Relaxed point defects in TiNiP (Pnma)

Each is one defect in a periodic cell, named by the atoms that it adds and removes. Nearby atoms may have rearranged, and its site needn't be the most stable one. Unless it was free, the lattice is the bulk crystal's, which may come from another functional.

One Ti vacancy (Ni24P24Ti23), relaxed in r2SCAN:
71
Lattice="6.0394 3.5547 6.8792 6.0394 -3.5547 -6.8792 0 14.2186 6.8792" pbc="T T T"
P 7.43 -0.896 -4.305
Ni 5.182 -0.867 -3.884
Ni 6.918 0.886 -3.011
P 4.643 0.889 -2.59
Ti 2.87 -0.877 -2.22
Ti 8.895 -0.885 -2.236
Ti 5.879 2.664 -1.207
Ti 5.883 6.226 -1.205
P 1.586 0.889 -0.799
P 7.659 0.885 -0.841
P 7.664 4.442 -0.842
Ni 3.881 0.893 -0.414
Ni 9.924 0.886 -0.391
Ni 3.907 4.451 -0.438
Ni 2.144 2.681 0.435
Ni 8.188 2.667 0.428
Ni 8.174 6.219 0.436
P 4.417 2.674 0.842
P 10.51 2.653 0.849
P 4.409 6.219 0.848
Ti 6.195 0.888 1.207
Ti 6.196 4.443 1.208
Ti 6.189 7.977 1.207
Ti 3.168 4.439 2.241
Ti 9.228 4.435 2.226
Ti 3.182 8.007 2.232
Ti 9.204 8.002 2.229
P 7.443 2.661 2.593
P 1.393 6.229 2.598
P 7.438 6.213 2.598
P 7.43 9.78 2.572
Ni 5.155 2.667 3.006
Ni 5.156 6.213 3.016
Ni 11.19 6.222 3.003
Ni 5.183 9.753 2.992
Ni 6.921 11.551 3.831
Ni 6.94 4.437 3.871
Ni 0.886 8.005 3.879
Ni 6.913 7.99 3.876
P 4.648 4.439 4.308
P 4.642 7.996 4.293
P 10.683 8.001 4.279
P 4.654 11.553 4.251
Ti 2.872 9.771 4.643
Ti 8.896 9.776 4.633
Ti 2.862 6.213 4.652
Ti 8.904 6.214 4.658
Ti 5.879 6.201 5.687
Ti 5.884 9.774 5.662
Ti 5.883 13.332 5.66
P 7.661 8.002 6.036
P 1.627 11.55 6.038
P 7.659 11.552 6.014
Ni 3.923 11.548 6.422
Ni 9.924 11.546 6.443
Ni 3.888 7.996 6.451
Ni 8.175 9.778 7.317
Ni 2.145 13.317 7.31
Ni 8.185 13.322 7.306
P 4.41 9.778 7.716
P 4.416 13.324 7.711
P 10.504 13.336 7.726
Ti 6.19 8.019 8.084
Ti 6.199 11.555 8.08
Ti 3.16 15.107 9.1
Ti 9.218 15.104 9.105
P 7.433 13.337 9.473
Ni 5.143 13.334 9.871
Ni 6.923 15.119 10.766
P 4.643 15.108 11.165
Ti 5.877 16.898 12.567
